Relaxed structures from a DFT study of these cases:
- a single Ir adatom on bare TiC(100)
- a 2-atom Ir cluster on bare TiC(100)
- a 3-atom Ir cluster on bare TiC(100)
- a 4-atom Ir cluster on bare TiC(100)
- a 5-atom Ir cluster on bare TiC(100)
- a 6-atom Ir cluster on bare TiC(100)

They can include metastable forms and reference structures, such as a clean host or a free molecule. Learned potentials proposed many of the starting structures, and made any amorphous part.

A slab (C52Ir6Ti52), relaxed in RPBE with the first 52 atoms held:
110
Lattice="11.0156 0 0 0 11.0156 0 0 0 25" pbc="T T F"
C 0 0 2
Ti 2.118 0.424 2
C 4.237 0.847 2
Ti 6.355 1.271 2
C 8.474 1.695 2
Ti 10.592 2.118 2
C 1.695 2.542 2
Ti 3.813 2.966 2
C 5.932 3.389 2
Ti 8.05 3.813 2
C 10.168 4.237 2
Ti 1.271 4.66 2
C 3.389 5.084 2
Ti 5.508 5.508 2
C 7.626 5.932 2
Ti 9.745 6.355 2
C 0.847 6.779 2
Ti 2.966 7.202 2
C 5.084 7.626 2
Ti 7.202 8.05 2
C 9.321 8.474 2
Ti 0.424 8.897 2
C 2.542 9.321 2
Ti 4.66 9.745 2
C 6.779 10.168 2
Ti 8.897 10.592 2
Ti 0 0 4.16
C 2.118 0.424 4.16
Ti 4.237 0.847 4.16
C 6.355 1.271 4.16
Ti 8.474 1.695 4.16
C 10.592 2.118 4.16
Ti 1.695 2.542 4.16
C 3.813 2.966 4.16
Ti 5.932 3.389 4.16
C 8.05 3.813 4.16
Ti 10.168 4.237 4.16
C 1.271 4.66 4.16
Ti 3.389 5.084 4.16
C 5.508 5.508 4.16
Ti 7.626 5.932 4.16
C 9.745 6.355 4.16
Ti 0.847 6.779 4.16
C 2.966 7.202 4.16
Ti 5.084 7.626 4.16
C 7.202 8.05 4.16
Ti 9.321 8.474 4.16
C 0.424 8.897 4.16
Ti 2.542 9.321 4.16
C 4.66 9.745 4.16
Ti 6.779 10.168 4.16
C 8.897 10.592 4.16
C 0.001 0.008 6.336
Ti 2.118 0.426 6.307
Ti 6.355 1.271 6.312
Ti 10.592 2.116 6.307
C 1.694 2.534 6.336
Ti 3.803 2.952 6.299
C 5.928 3.376 6.347
Ti 8.051 3.809 6.34
Ti 1.269 4.661 6.316
Ti 5.498 5.494 6.329
C 7.636 5.928 6.317
Ti 9.749 6.358 6.339
Ti 2.962 7.199 6.339
C 5.074 7.63 6.317
Ti 7.212 8.064 6.329
Ti 0.426 8.897 6.316
Ti 4.659 9.749 6.34
C 6.782 10.182 6.347
Ti 8.907 10.606 6.299
C 4.233 0.843 6.353
C 8.478 1.699 6.353
C 10.17 4.236 6.366
C 3.375 5.072 6.351
C 0.847 6.779 6.379
C 9.335 8.485 6.351
C 2.54 9.322 6.366
Ti 0.011 0.025 8.436
Ti 1.683 2.517 8.436
Ti 5.874 3.315 8.445
Ti 7.62 5.937 8.415
Ti 5.09 7.621 8.415
Ti 6.836 10.243 8.445
Ti 4.218 0.872 8.464
Ti 8.492 1.671 8.464
Ti 10.234 4.181 8.461
Ti 3.339 4.988 8.454
C 5.484 5.471 8.477
Ti 0.847 6.779 8.5
C 7.226 8.087 8.477
Ti 9.371 8.57 8.454
Ti 2.476 9.377 8.461
C 2.106 0.423 8.575
C 6.355 1.271 8.565
C 10.604 2.119 8.575
C 3.797 2.932 8.563
C 8.052 3.78 8.646
C 1.271 4.62 8.574
C 0.423 8.938 8.574
C 4.658 9.778 8.646
C 8.913 10.626 8.563
C 9.785 6.373 8.652
C 2.926 7.185 8.652
Ir 5.643 5.712 10.435
Ir 7.067 7.846 10.435
Ir 7.76 4.339 10.508
Ir 9.146 6.42 10.512
Ir 3.565 7.138 10.512
Ir 4.95 9.219 10.508

A slab (C52Ir6Ti52), relaxed in PBEsol with the first 52 atoms held:
110
Lattice="11.0156 0 0 0 11.0156 0 0 0 25" pbc="T T F"
C 0 0 2
Ti 2.118 0.424 2
C 4.237 0.847 2
Ti 6.355 1.271 2
C 8.474 1.695 2
Ti 10.592 2.118 2
C 1.695 2.542 2
Ti 3.813 2.966 2
C 5.932 3.389 2
Ti 8.05 3.813 2
C 10.168 4.237 2
Ti 1.271 4.66 2
C 3.389 5.084 2
Ti 5.508 5.508 2
C 7.626 5.932 2
Ti 9.745 6.355 2
C 0.847 6.779 2
Ti 2.966 7.202 2
C 5.084 7.626 2
Ti 7.202 8.05 2
C 9.321 8.474 2
Ti 0.424 8.897 2
C 2.542 9.321 2
Ti 4.66 9.745 2
C 6.779 10.168 2
Ti 8.897 10.592 2
Ti 0 0 4.16
C 2.118 0.424 4.16
Ti 4.237 0.847 4.16
C 6.355 1.271 4.16
Ti 8.474 1.695 4.16
C 10.592 2.118 4.16
Ti 1.695 2.542 4.16
C 3.813 2.966 4.16
Ti 5.932 3.389 4.16
C 8.05 3.813 4.16
Ti 10.168 4.237 4.16
C 1.271 4.66 4.16
Ti 3.389 5.084 4.16
C 5.508 5.508 4.16
Ti 7.626 5.932 4.16
C 9.745 6.355 4.16
Ti 0.847 6.779 4.16
C 2.966 7.202 4.16
Ti 5.084 7.626 4.16
C 7.202 8.05 4.16
Ti 9.321 8.474 4.16
C 0.424 8.897 4.16
Ti 2.542 9.321 4.16
C 4.66 9.745 4.16
Ti 6.779 10.168 4.16
C 8.897 10.592 4.16
C 0.002 0.009 6.285
Ti 2.118 0.427 6.263
C 4.232 0.843 6.302
Ti 6.355 1.271 6.267
C 8.478 1.699 6.302
Ti 10.592 2.115 6.263
C 1.693 2.533 6.285
Ti 3.802 2.95 6.255
C 5.927 3.373 6.295
Ti 8.052 3.806 6.294
C 10.171 4.235 6.313
Ti 1.268 4.66 6.271
C 3.373 5.07 6.298
Ti 5.495 5.49 6.273
C 7.637 5.928 6.253
Ti 9.751 6.359 6.293
C 0.847 6.779 6.326
Ti 2.959 7.199 6.293
C 5.074 7.63 6.253
Ti 7.215 8.068 6.273
C 9.338 8.488 6.298
Ti 0.426 8.898 6.271
C 2.539 9.323 6.313
Ti 4.659 9.751 6.294
C 6.784 10.185 6.295
Ti 8.908 10.607 6.255
Ti 0.012 0.024 8.344
Ti 1.683 2.518 8.344
Ti 7.616 5.94 8.298
Ti 5.095 7.618 8.298
Ti 4.219 0.87 8.372
Ti 8.492 1.672 8.372
Ti 5.873 3.315 8.355
Ti 10.232 4.182 8.371
Ti 3.339 4.988 8.363
C 5.482 5.468 8.361
Ti 0.847 6.779 8.405
C 7.228 8.09 8.361
Ti 9.371 8.57 8.363
Ti 2.478 9.375 8.371
Ti 6.837 10.243 8.355
C 2.107 0.422 8.469
C 6.355 1.271 8.462
C 10.604 2.12 8.469
C 3.797 2.931 8.458
C 8.049 3.781 8.522
C 1.27 4.619 8.47
C 9.783 6.375 8.529
C 2.927 7.183 8.529
C 0.424 8.939 8.47
C 4.661 9.776 8.522
C 8.913 10.626 8.458
Ir 7.749 4.371 10.345
Ir 5.657 5.731 10.281
Ir 9.111 6.42 10.348
Ir 3.599 7.138 10.348
Ir 7.054 7.827 10.282
Ir 4.962 9.187 10.346

A slab (C52Ir6Ti52), relaxed in RPBE with the first 52 atoms held:
110
Lattice="11.0156 0 0 0 11.0156 0 0 0 25" pbc="T T F"
C 0 0 2
Ti 2.118 0.424 2
C 4.237 0.847 2
Ti 6.355 1.271 2
C 8.474 1.695 2
Ti 10.592 2.118 2
C 1.695 2.542 2
Ti 3.813 2.966 2
C 5.932 3.389 2
Ti 8.05 3.813 2
C 10.168 4.237 2
Ti 1.271 4.66 2
C 3.389 5.084 2
Ti 5.508 5.508 2
C 7.626 5.932 2
Ti 9.745 6.355 2
C 0.847 6.779 2
Ti 2.966 7.202 2
C 5.084 7.626 2
Ti 7.202 8.05 2
C 9.321 8.474 2
Ti 0.424 8.897 2
C 2.542 9.321 2
Ti 4.66 9.745 2
C 6.779 10.168 2
Ti 8.897 10.592 2
Ti 0 0 4.16
C 2.118 0.424 4.16
Ti 4.237 0.847 4.16
C 6.355 1.271 4.16
Ti 8.474 1.695 4.16
C 10.592 2.118 4.16
Ti 1.695 2.542 4.16
C 3.813 2.966 4.16
Ti 5.932 3.389 4.16
C 8.05 3.813 4.16
Ti 10.168 4.237 4.16
C 1.271 4.66 4.16
Ti 3.389 5.084 4.16
C 5.508 5.508 4.16
Ti 7.626 5.932 4.16
C 9.745 6.355 4.16
Ti 0.847 6.779 4.16
C 2.966 7.202 4.16
Ti 5.084 7.626 4.16
C 7.202 8.05 4.16
Ti 9.321 8.474 4.16
C 0.424 8.897 4.16
Ti 2.542 9.321 4.16
C 4.66 9.745 4.16
Ti 6.779 10.168 4.16
C 8.897 10.592 4.16
Ti 2.111 0.416 6.31
Ti 6.355 1.267 6.339
Ti 10.595 2.116 6.308
Ti 3.8 2.954 6.337
C 5.934 3.386 6.323
Ti 8.061 3.819 6.337
Ti 1.27 4.658 6.319
C 7.639 5.947 6.35
Ti 9.747 6.36 6.306
Ti 2.966 7.203 6.347
Ti 7.206 8.059 6.307
C 9.327 8.482 6.335
Ti 0.425 8.897 6.31
Ti 4.66 9.739 6.32
Ti 8.901 10.589 6.307
C 0.003 11.013 6.337
C 4.228 0.839 6.353
C 8.483 1.693 6.356
C 1.688 2.534 6.353
C 10.167 4.237 6.351
C 3.377 5.081 6.359
Ti 5.503 5.521 6.36
C 0.844 6.782 6.351
C 5.085 7.634 6.352
C 2.538 9.315 6.353
C 6.783 10.169 6.353
Ti 8.554 1.647 8.448
Ti 5.933 3.403 8.419
Ti 9.344 8.499 8.435
Ti 0.003 10.997 8.438
Ti 4.17 0.767 8.457
Ti 1.64 2.507 8.47
Ti 10.213 4.252 8.458
C 1.234 4.647 8.538
Ti 3.307 5.062 8.487
C 5.577 5.526 8.51
Ti 7.693 6.029 8.454
Ti 0.796 6.789 8.453
Ti 5.139 7.683 8.492
Ti 2.519 9.34 8.464
Ti 6.805 10.139 8.464
C 2.104 0.393 8.564
C 6.37 1.237 8.569
C 10.602 2.103 8.575
C 3.764 2.933 8.566
C 8.094 3.829 8.597
C 9.761 6.386 8.562
C 2.921 7.229 8.583
C 7.233 8.085 8.56
C 0.416 8.905 8.567
C 4.667 9.75 8.567
C 8.921 10.595 8.574
Ir 6.247 1.661 10.445
Ir 3.435 6.865 10.416
Ir 4.197 3.071 10.483
Ir 7.611 3.825 10.473
Ir 5.527 5.257 10.479
Ir 3.436 4.92 11.93

A slab (C52Ir6Ti52), relaxed in PBEsol with the first 52 atoms held:
110
Lattice="11.0156 0 0 0 11.0156 0 0 0 25" pbc="T T F"
C 0 0 2
Ti 2.118 0.424 2
C 4.237 0.847 2
Ti 6.355 1.271 2
C 8.474 1.695 2
Ti 10.592 2.118 2
C 1.695 2.542 2
Ti 3.813 2.966 2
C 5.932 3.389 2
Ti 8.05 3.813 2
C 10.168 4.237 2
Ti 1.271 4.66 2
C 3.389 5.084 2
Ti 5.508 5.508 2
C 7.626 5.932 2
Ti 9.745 6.355 2
C 0.847 6.779 2
Ti 2.966 7.202 2
C 5.084 7.626 2
Ti 7.202 8.05 2
C 9.321 8.474 2
Ti 0.424 8.897 2
C 2.542 9.321 2
Ti 4.66 9.745 2
C 6.779 10.168 2
Ti 8.897 10.592 2
Ti 0 0 4.16
C 2.118 0.424 4.16
Ti 4.237 0.847 4.16
C 6.355 1.271 4.16
Ti 8.474 1.695 4.16
C 10.592 2.118 4.16
Ti 1.695 2.542 4.16
C 3.813 2.966 4.16
Ti 5.932 3.389 4.16
C 8.05 3.813 4.16
Ti 10.168 4.237 4.16
C 1.271 4.66 4.16
Ti 3.389 5.084 4.16
C 5.508 5.508 4.16
Ti 7.626 5.932 4.16
C 9.745 6.355 4.16
Ti 0.847 6.779 4.16
C 2.966 7.202 4.16
Ti 5.084 7.626 4.16
C 7.202 8.05 4.16
Ti 9.321 8.474 4.16
C 0.424 8.897 4.16
Ti 2.542 9.321 4.16
C 4.66 9.745 4.16
Ti 6.779 10.168 4.16
C 8.897 10.592 4.16
Ti 2.11 0.415 6.264
C 4.226 0.836 6.298
Ti 6.355 1.263 6.287
C 8.486 1.692 6.303
Ti 10.596 2.116 6.262
C 1.686 2.533 6.301
Ti 3.796 2.953 6.284
C 5.933 3.387 6.259
Ti 8.064 3.82 6.288
C 10.168 4.237 6.299
Ti 1.27 4.657 6.271
C 3.374 5.081 6.303
Ti 5.503 5.524 6.305
C 7.641 5.95 6.297
Ti 9.747 6.36 6.261
C 0.843 6.782 6.299
Ti 2.964 7.203 6.293
C 5.086 7.636 6.299
Ti 7.209 8.061 6.26
C 9.327 8.483 6.283
Ti 0.424 8.897 6.264
C 2.538 9.315 6.301
Ti 4.66 9.739 6.272
C 6.784 10.168 6.301
Ti 8.902 10.589 6.261
C 0.003 11.013 6.285
Ti 5.934 3.406 8.303
Ti 9.345 8.499 8.342
Ti 0.004 10.997 8.344
Ti 4.169 0.765 8.365
C 6.374 1.236 8.447
Ti 8.555 1.648 8.356
Ti 1.64 2.506 8.377
C 3.76 2.93 8.44
Ti 10.212 4.252 8.367
C 1.231 4.647 8.441
Ti 3.302 5.061 8.396
C 5.582 5.528 8.399
Ti 7.693 6.03 8.364
Ti 0.794 6.789 8.36
Ti 5.147 7.687 8.392
Ti 2.519 9.339 8.371
Ti 6.807 10.141 8.372
C 2.105 0.391 8.459
C 10.602 2.103 8.468
C 8.096 3.83 8.476
C 9.761 6.388 8.458
C 2.915 7.234 8.463
C 7.236 8.087 8.455
C 0.416 8.906 8.461
C 4.669 9.751 8.464
C 8.923 10.596 8.467
Ir 6.236 1.686 10.285
Ir 4.211 3.067 10.316
Ir 7.568 3.819 10.311
Ir 5.505 5.236 10.329
Ir 3.464 6.857 10.251
Ir 3.397 4.901 11.683
